Relaxed surfaces of Hf5ZrN5 (C2/m)

Miller indices refer to the conventional cell with roughly a = 10.1 Å, b = 4.6 Å, c = 6.4 Å, beta = 108.6°. A slab's termination, or an adsorbate's site, needn't be the most stable one. Unless it was free, the lattice is the bulk crystal's, which may come from another functional.

A (010) slab with O added as an adsorbate (20 Hf, 20 N, 1 O and 4 Zr atoms), relaxed in RPBE with the first 22 atoms held:
45
Lattice="6.4434 0 0 -3.1882 9.6689 0 0 0 21.9351" pbc="T T F"
N 3.222 0 6.158
N 0.017 3.183 6.163
N 3.225 3.186 6.203
N 0.031 6.483 6.203
N 3.238 6.486 6.163
Hf 1.628 4.834 6.3
Hf 1.655 1.674 6.37
Hf 4.791 1.652 6.351
Zr -1.594 4.834 6.38
Hf -1.535 8.017 6.351
Hf 1.6 7.995 6.37
Hf 0 0 8.531
N 1.61 1.63 8.543
N 4.837 1.689 8.52
N -1.581 7.98 8.52
N 1.645 8.038 8.543
Zr 3.222 0 8.594
Hf 0.021 3.23 8.606
Hf 3.218 3.239 8.598
N -1.594 4.834 8.551
Hf 0.037 6.43 8.598
Hf 3.234 6.438 8.606
Hf 1.601 1.582 10.827
Hf 4.857 1.58 10.834
Zr -1.594 4.835 10.82
Hf -1.601 8.089 10.834
Hf 1.654 8.087 10.827
N 3.222 0 10.872
N 0.026 3.217 10.893
N 3.221 3.156 10.923
Hf 1.628 4.835 10.889
N 0.034 6.513 10.923
N 3.229 6.452 10.893
Hf -0.03 3.144 13.024
Hf 3.285 6.525 13.024
Hf 0 0 13.122
Zr 3.222 0 13.055
Hf 3.282 3.176 13.05
Hf -0.026 6.493 13.05
N 4.845 1.646 13.261
N 1.614 1.668 13.275
N -1.594 4.834 13.259
O 1.628 4.835 13.252
N -1.59 8.023 13.262
N 1.642 8.001 13.275

A (010) slab with N added as an adsorbate (20 Hf, 21 N and 4 Zr atoms), relaxed in RPBE with the first 22 atoms held:
45
Lattice="6.4434 0 0 -3.1882 9.6689 0 0 0 21.9351" pbc="T T F"
N 3.222 0 6.158
N 0.017 3.183 6.163
N 3.225 3.186 6.203
N 0.031 6.483 6.203
N 3.238 6.486 6.163
Hf 1.628 4.834 6.3
Hf 1.655 1.674 6.37
Hf 4.791 1.652 6.351
Zr -1.594 4.834 6.38
Hf -1.535 8.017 6.351
Hf 1.6 7.995 6.37
Hf 0 0 8.531
N 1.61 1.63 8.543
N 4.837 1.689 8.52
N -1.581 7.98 8.52
N 1.645 8.038 8.543
Zr 3.222 0 8.594
Hf 0.021 3.23 8.606
Hf 3.218 3.239 8.598
N -1.594 4.834 8.551
Hf 0.037 6.43 8.598
Hf 3.234 6.438 8.606
Hf 1.607 1.591 10.823
Hf 4.855 1.587 10.84
Zr -1.594 4.834 10.815
Hf -1.6 8.082 10.84
Hf 1.648 8.078 10.823
N 3.222 0 10.886
N 0.022 3.219 10.897
N 3.224 3.166 10.926
Hf 1.628 4.835 10.901
N 0.031 6.502 10.926
N 3.233 6.45 10.897
Hf 0.009 3.193 13.039
Hf 3.247 6.476 13.039
Hf 0 0 13.12
Zr 3.222 0 13.054
Hf 3.239 3.213 13.059
Hf 0.016 6.456 13.059
N -1.594 4.835 13.238
N 1.628 4.834 13.216
N 1.611 1.642 13.258
N 4.851 1.633 13.264
N -1.596 8.035 13.264
N 1.645 8.027 13.258

A (010) slab with O added as an adsorbate (20 Hf, 20 N, 1 O and 4 Zr atoms), relaxed in r2SCAN with the first 22 atoms held:
45
Lattice="6.3766 0 0 -3.1528 9.5718 0 0 0 21.8659" pbc="T T F"
N 1.594 1.634 6.172
N 4.798 1.636 6.216
N -1.576 4.786 6.173
N -1.574 7.936 6.216
N 1.63 7.938 6.172
Hf 0 0 6.287
Hf 3.242 3.158 6.347
Hf -0.018 6.414 6.347
Zr 3.188 0 6.366
Hf -0.022 3.134 6.364
Hf 3.246 6.438 6.364
N 3.188 0 8.512
N 3.204 3.103 8.49
N 0.015 3.167 8.513
Hf 1.612 4.786 8.511
N 3.209 6.405 8.513
N 0.019 6.469 8.49
Hf 1.582 1.579 8.586
Hf 4.811 1.569 8.582
Zr -1.576 4.786 8.573
Hf -1.587 8.003 8.582
Hf 1.642 7.993 8.586
Hf 0 0 10.826
Zr 3.189 0 10.767
Hf 0.036 3.228 10.779
Hf 3.172 3.234 10.785
N -1.576 4.786 10.83
Hf 0.052 6.338 10.785
Hf 3.188 6.344 10.779
N 1.587 1.601 10.856
N 4.799 1.669 10.887
N -1.574 7.902 10.887
N 1.637 7.971 10.856
Hf 4.744 1.638 12.983
Hf 1.639 1.673 12.959
Zr -1.576 4.785 12.995
Hf 1.613 4.786 13.049
Hf -1.519 7.934 12.982
Hf 1.586 7.899 12.958
O 0 0 13.151
N 3.189 0 13.176
N 0.014 3.127 13.2
N 3.194 3.147 13.186
N 0.03 6.424 13.186
N 3.212 6.444 13.2

A (010) slab with N added as an adsorbate (20 Hf, 21 N and 4 Zr atoms), relaxed in r2SCAN with the first 22 atoms held:
45
Lattice="6.3766 0 0 -3.1528 9.5718 0 0 0 21.8659" pbc="T T F"
N 1.594 1.634 6.172
N 4.798 1.636 6.216
N -1.576 4.786 6.173
N -1.574 7.936 6.216
N 1.63 7.938 6.172
Hf 0 0 6.287
Hf 3.242 3.158 6.347
Hf -0.018 6.414 6.347
Zr 3.188 0 6.366
Hf -0.022 3.134 6.364
Hf 3.246 6.438 6.364
N 3.188 0 8.512
N 3.204 3.103 8.49
N 0.015 3.167 8.513
Hf 1.612 4.786 8.511
N 3.209 6.405 8.513
N 0.019 6.469 8.49
Hf 1.582 1.579 8.586
Hf 4.811 1.569 8.582
Zr -1.576 4.786 8.573
Hf -1.587 8.003 8.582
Hf 1.642 7.993 8.586
Hf 0 0 10.844
Zr 3.189 0 10.762
Hf 0.029 3.217 10.774
Hf 3.174 3.227 10.789
N -1.576 4.786 10.849
Hf 0.05 6.344 10.789
Hf 3.195 6.354 10.774
N 1.592 1.601 10.863
N 4.795 1.658 10.892
N -1.571 7.913 10.892
N 1.633 7.971 10.863
Hf 1.602 1.627 12.975
Hf 4.784 1.605 12.995
Zr -1.576 4.786 12.996
Hf 1.623 7.944 12.975
Hf -1.559 7.967 12.995
N 0 0 13.134
Hf 1.612 4.786 13.052
N 3.189 0 13.155
N 0.017 3.155 13.183
N 3.187 3.162 13.185
N 0.038 6.409 13.185
N 3.208 6.417 13.184

A (110) slab (30 Hf, 30 N and 6 Zr atoms), relaxed in r2SCAN:
66
Lattice="5.5444 0 0 1.8368 12.2023 0 0 0 27.3882" pbc="T T F"
N 3.881 9.482 7.703
Hf 1.864 2.203 8.343
Hf 5.465 8.361 8.308
Hf 4.567 11.308 8.336
Hf 0.936 5.286 8.373
N 3.625 1.104 8.85
N 2.706 4.142 8.849
N 1.798 7.147 8.876
N 6.391 10.264 8.896
Zr 2.7 9.12 9.419
Hf 5.483 0.016 9.491
Zr 4.543 3.038 9.532
Hf 3.669 6.056 9.497
N 3.649 11.077 10.237
N 0.948 1.934 10.271
N 5.543 5.003 10.267
N 4.615 8.055 10.25
Hf 2.711 0.829 10.976
Hf 1.798 3.849 10.959
Hf 6.395 6.926 10.973
Hf 5.497 9.968 10.988
N 3.672 2.761 11.629
N 1.823 8.862 11.607
Hf 5.523 1.662 12.309
Hf 4.622 4.689 12.304
Hf 3.664 7.771 12.308
Hf 2.764 10.79 12.315
N 1.781 0.518 13.018
N 0.836 3.572 13.01
N 5.473 6.627 13.028
N 4.519 9.671 13.014
Zr 2.737 2.473 13.688
Hf 1.801 5.527 13.694
Zr 6.41 8.582 13.7
Hf 5.492 11.628 13.694
N 4.628 1.383 14.374
N 3.674 4.427 14.36
N 2.766 7.482 14.379
N 1.821 10.536 14.371
Hf 0.838 0.265 15.073
Hf 5.483 3.283 15.081
Hf 4.525 6.365 15.084
Hf 3.623 9.392 15.079
N 1.78 2.192 15.782
N 5.475 8.294 15.76
Hf 3.65 1.086 16.4
Hf 2.752 4.128 16.415
Hf 1.805 7.205 16.429
Hf 6.435 10.226 16.412
N 4.532 2.999 17.138
N 3.604 6.051 17.121
N 2.655 9.121 17.117
N 7.335 12.18 17.152
Hf 5.478 4.999 17.891
Zr 4.604 8.016 17.856
Hf 3.664 11.038 17.897
Zr 0.903 1.934 17.969
N 2.756 0.79 18.492
N 1.805 3.908 18.512
N 6.44 6.912 18.54
N 5.522 9.95 18.538
Hf 2.667 5.769 19.015
Hf 1.739 8.851 19.045
Hf 3.682 2.693 19.08
Hf 6.417 11.949 19.053
N 5.266 1.572 19.686

A (201) slab (20 Hf, 20 N and 4 Zr atoms), relaxed in r2SCAN with the first 17 atoms held:
44
Lattice="4.5773 0 0 -2.2886 9.3124 0 0 0 27.5504" pbc="T T F"
N 2.289 6.037 11.344
Hf 0 6.061 11.335
N 0 8.204 11.833
Hf 2.289 8.225 11.852
N 0 1.107 12.416
Zr 2.289 1.107 12.416
Hf 0 3.302 12.98
N 2.289 3.323 12.999
N 0 5.49 13.487
Hf 2.289 5.466 13.496
Hf 0 7.685 14.054
Hf 0 0.591 14.612
N 2.289 0.567 14.621
N 0 2.734 15.11
Hf 2.289 2.755 15.129
Zr 0 4.95 15.693
N 2.289 4.95 15.693
Hf 0.001 0.24 7.617
N 0 2.23 7.996
Hf 2.289 2.273 8.23
N 2.288 4.394 8.467
Hf 0 4.359 8.724
N 0 6.554 9.109
Zr 2.289 6.452 9.182
Hf 0 8.704 9.634
N 2.289 8.785 9.675
Hf 0 1.648 10.26
N 2.289 1.611 10.253
Hf 2.288 3.838 10.804
Hf 2.289 7.142 16.186
N 0 7.163 16.297
Hf 2.289 0.037 16.746
N 2.288 9.291 16.723
Hf 0.001 2.169 17.29
N 0 4.448 17.99
Hf 2.289 4.49 17.99
Hf 0 6.692 18.338
N 2.289 6.62 18.363
Zr 2.289 8.841 18.842
N 0.001 8.725 19.048
Hf 2.289 1.595 19.364
N 0.001 1.63 19.609
Hf 0.001 3.612 19.933
N 2.289 3.669 20.031

A (021) slab (25 Hf, 25 N and 5 Zr atoms), relaxed in r2SCAN with the first 20 atoms held:
55
Lattice="7.1306 0 0 2.8603 9.153 0 0 0 25.6935" pbc="T T F"
N 1.396 1.774 11.062
Zr 6.391 6.351 11.062
Hf 1.378 4.012 11.414
N 6.361 8.615 11.414
Hf 3.533 1.632 11.773
N 8.542 6.228 11.781
Hf 8.522 8.468 12.132
N 5.641 1.554 12.484
Hf 3.52 6.15 12.492
Hf 5.674 3.77 12.85
N 3.552 8.32 12.85
Zr 0.661 1.431 13.202
N 5.657 6.008 13.202
N 7.762 3.695 13.555
Hf 5.639 8.246 13.555
N 2.812 1.309 13.921
Hf 7.794 5.866 13.913
Hf 2.792 3.548 14.272
Hf 4.92 1.231 14.632
N 2.772 5.787 14.624
N 2.993 7.243 7.728
Hf 0.2 0.138 7.851
N 7.249 2.291 8.227
Hf 4.93 6.848 8.334
N 5.062 9.058 8.518
Hf 7.117 4.373 8.672
N 7.091 6.686 8.888
Zr 2.148 2.14 9.065
N 2.069 4.379 9.265
Hf 7.044 8.916 9.337
Hf 2.073 6.549 9.447
N 4.253 1.993 9.641
Hf 4.235 4.206 9.945
Hf 6.331 1.811 10.227
N 4.223 6.48 10.313
N 6.414 4.052 10.675
Hf 4.276 8.708 10.735
N 4.985 3.409 14.964
Hf 2.799 8.042 14.979
Zr 4.949 5.694 15.321
N 7.098 1.118 15.355
Hf 7.079 3.319 15.7
N 4.92 7.934 15.686
Hf 2.179 0.921 16.039
N 7.098 5.531 16.093
Hf 7.126 7.815 16.547
Hf 2.129 5.573 16.707
N 4.192 0.884 16.83
Hf 4.203 3.124 16.974
N 9.257 7.676 17.176
Zr 6.323 0.858 17.365
N 4.163 5.33 17.538
N 6.183 3.041 17.725
Hf 4.174 7.533 17.691
Hf 6.239 5.096 18.006

A (110) slab (15 Hf, 15 N and 3 Zr atoms), relaxed in r2SCAN with the first 11 atoms held:
33
Lattice="5.5444 0 0 -1.8538 6.1012 0 0 0 26.6929" pbc="T T F"
Hf -0.017 1.662 11.629
Hf -0.931 4.692 11.633
N 1.799 0.525 12.302
N 0.848 3.579 12.292
Zr 2.728 2.477 12.999
Hf 1.801 5.527 12.999
N 4.608 1.374 13.706
N 3.657 4.428 13.695
Hf 0.843 0.261 14.365
Hf -0.071 3.291 14.368
N 1.783 2.189 15.064
Hf 1.838 2.218 7.661
Hf 0.919 5.263 7.689
N 3.632 1.081 8.153
N 2.713 4.152 8.151
Zr 4.537 3.026 8.829
Hf 3.658 6.086 8.775
N 0.941 1.934 9.594
N -0.031 4.996 9.582
Hf 2.715 0.826 10.272
Hf 1.797 3.857 10.267
N 3.671 2.762 10.934
Hf 3.644 1.093 15.71
Hf 2.744 4.118 15.719
N 4.529 3 16.446
N 3.623 6.07 16.452
Hf -0.033 4.96 17.166
Zr 0.89 1.924 17.269
N 2.754 0.792 17.784
N 1.802 3.875 17.816
Hf 3.671 2.704 18.394
Hf 2.718 5.823 18.361
N -0.292 1.559 18.982

A (021) slab (50 Hf, 50 N and 10 Zr atoms), relaxed in r2SCAN:
110
Lattice="9.5895 0 0 -4.2538 13.612 0 0 0 25.7014" pbc="T T F"
Hf -4.001 13.535 7.603
N 2.202 0.567 7.883
Hf 5.975 4.02 8.025
N 0.193 7.439 8.051
Hf 3.808 10.865 8.068
N 5.896 11.504 8.192
Hf 4.15 1.292 8.329
N 7.973 4.569 8.316
Hf 2.079 8.127 8.341
N 4.319 8.787 8.488
N 6.34 2.037 8.557
Zr 0.406 5.445 8.626
Zr -1.6 12.197 8.756
N 2.654 6.145 8.917
N 0.54 12.962 8.943
Hf 8.523 2.644 9.021
Hf 6.336 9.572 9.036
Hf 2.598 13.596 9.244
N 1.034 3.383 9.305
Hf 4.657 6.794 9.323
N -1.078 10.139 9.275
Hf 3.139 4.051 9.519
Hf 1.051 10.871 9.555
Hf 1.532 1.311 9.948
N 5.312 4.699 9.944
Hf -0.544 8.161 9.871
N 3.166 11.533 10.021
N 3.666 1.903 10.323
N 1.53 8.713 10.341
Hf 7.428 5.295 10.357
Hf 5.312 12.165 10.379
N -0.052 6.01 10.649
Zr 5.827 2.609 10.746
Zr 3.696 9.429 10.732
N -2.126 12.818 10.768
N 7.985 3.319 11.083
Hf 2.097 6.67 11.089
N 5.871 10.134 11.088
Hf -0.022 13.505 11.117
N 6.35 0.515 11.437
N 4.234 7.326 11.434
Hf 0.482 3.913 11.45
Hf -1.628 10.73 11.491
Hf 6.381 8.003 11.742
Hf 8.493 1.213 11.794
N 1.052 1.883 12.126
Hf 4.797 5.273 12.093
N -1.075 8.671 12.08
Hf 2.671 12.093 12.129
Hf 3.16 2.516 12.467
N 6.873 5.892 12.474
Hf 1.033 9.324 12.481
N 4.744 12.696 12.5
Zr -0.562 6.602 12.828
N 5.295 3.199 12.851
N 3.168 10.005 12.851
Zr -2.692 13.407 12.873
N 3.717 0.505 13.227
Hf 7.43 3.882 13.235
N 1.592 7.313 13.201
Hf 5.303 10.686 13.221
Hf 5.793 1.125 13.608
N -0.052 4.515 13.575
Hf 3.665 7.917 13.572
N -2.179 11.339 13.621
Hf 2.097 5.185 13.907
Hf -0.045 12.006 13.959
Hf -1.626 9.28 14.21
Hf 0.518 2.485 14.251
N 4.24 5.882 14.264
N 2.102 12.684 14.268
N 2.604 3.079 14.618
Hf 6.358 6.505 14.584
N 0.465 9.875 14.613
Hf 4.239 13.339 14.612
N -1.128 7.192 14.933
Zr 4.763 3.788 14.955
Zr 2.64 10.58 14.97
N 1.052 0.387 15.053
Hf 3.161 1.103 15.344
Hf 1.024 7.845 15.322
N 6.924 4.495 15.379
N 4.806 11.297 15.36
N 3.17 8.477 15.68
N 5.278 1.699 15.757
Hf -0.531 5.086 15.754
Hf -2.71 11.849 15.83
Hf 5.285 9.139 16.146
Hf 7.451 2.347 16.182
N -0.034 3.014 16.396
N -2.175 9.871 16.426
Hf 1.679 13.215 16.378
Hf 3.738 6.413 16.457
Hf 2.067 3.754 16.68
Hf 0 10.438 16.666
N 7.936 0.252 16.785
N 5.796 7.047 16.758
Zr -1.653 7.812 16.946
Zr 0.594 0.953 17.075
N 4.25 4.361 17.145
N 2.017 11.222 17.213
N 2.617 1.829 17.385
Hf 6.439 5.106 17.372
Hf 4.257 11.883 17.361
N 0.44 8.506 17.51
Hf 2.528 9.144 17.634
Hf 4.614 2.377 17.677
N -3.447 12.571 17.651
N -1.202 5.83 17.819
Hf 0.747 6.474 18.098

A (021) slab (25 Hf, 25 N and 5 Zr atoms), relaxed in r2SCAN with the first 22 atoms held:
55
Lattice="7.1306 0 0 2.8603 9.153 0 0 0 25.3498" pbc="T T F"
N 1.396 1.774 10.71
Zr 6.391 6.351 10.71
Hf 1.378 4.012 11.063
N 6.361 8.615 11.063
Hf 3.533 1.632 11.421
N 8.542 6.228 11.429
Hf 8.522 8.468 11.781
N 5.641 1.554 12.132
Hf 3.52 6.15 12.14
Hf 5.674 3.77 12.498
N 3.552 8.32 12.499
Zr 0.661 1.431 12.851
N 5.657 6.008 12.851
N 7.762 3.695 13.203
Hf 5.639 8.246 13.203
N 2.812 1.309 13.569
Hf 7.794 5.866 13.561
Hf 2.792 3.548 13.921
Hf 4.92 1.231 14.28
N 2.772 5.787 14.272
N 4.952 3.401 14.639
Hf 2.805 8.004 14.639
Hf 0.131 0.202 7.598
N 7.243 2.261 7.867
Hf 5.025 6.859 8.04
N 5.038 9.043 8.144
Hf 7.131 4.351 8.323
N 7.084 6.655 8.513
Zr 2.145 2.104 8.704
N 2.064 4.382 8.916
Hf 7.056 8.919 8.954
Hf 2.055 6.547 9.221
N 4.255 2.007 9.287
Hf 4.218 4.218 9.542
Hf 6.336 1.84 9.924
N 4.225 6.443 10.011
N 6.404 4.067 10.335
Hf 4.253 8.69 10.358
N 7.09 1.117 15.04
Zr 4.951 5.681 14.97
Hf 7.04 3.345 15.338
N 4.924 7.957 15.371
N 7.105 5.539 15.734
Hf 2.136 0.938 15.805
Hf 7.129 7.788 16.179
N 4.222 0.888 16.436
Hf 2.137 5.553 16.373
Hf 4.214 3.112 16.635
N 9.27 7.649 16.803
Zr 6.408 0.842 17.066
N 4.163 5.284 17.203
N 6.19 3.032 17.374
Hf 4.19 7.614 17.374
N 1.253 0.468 17.643
Hf 6.234 5.101 17.658
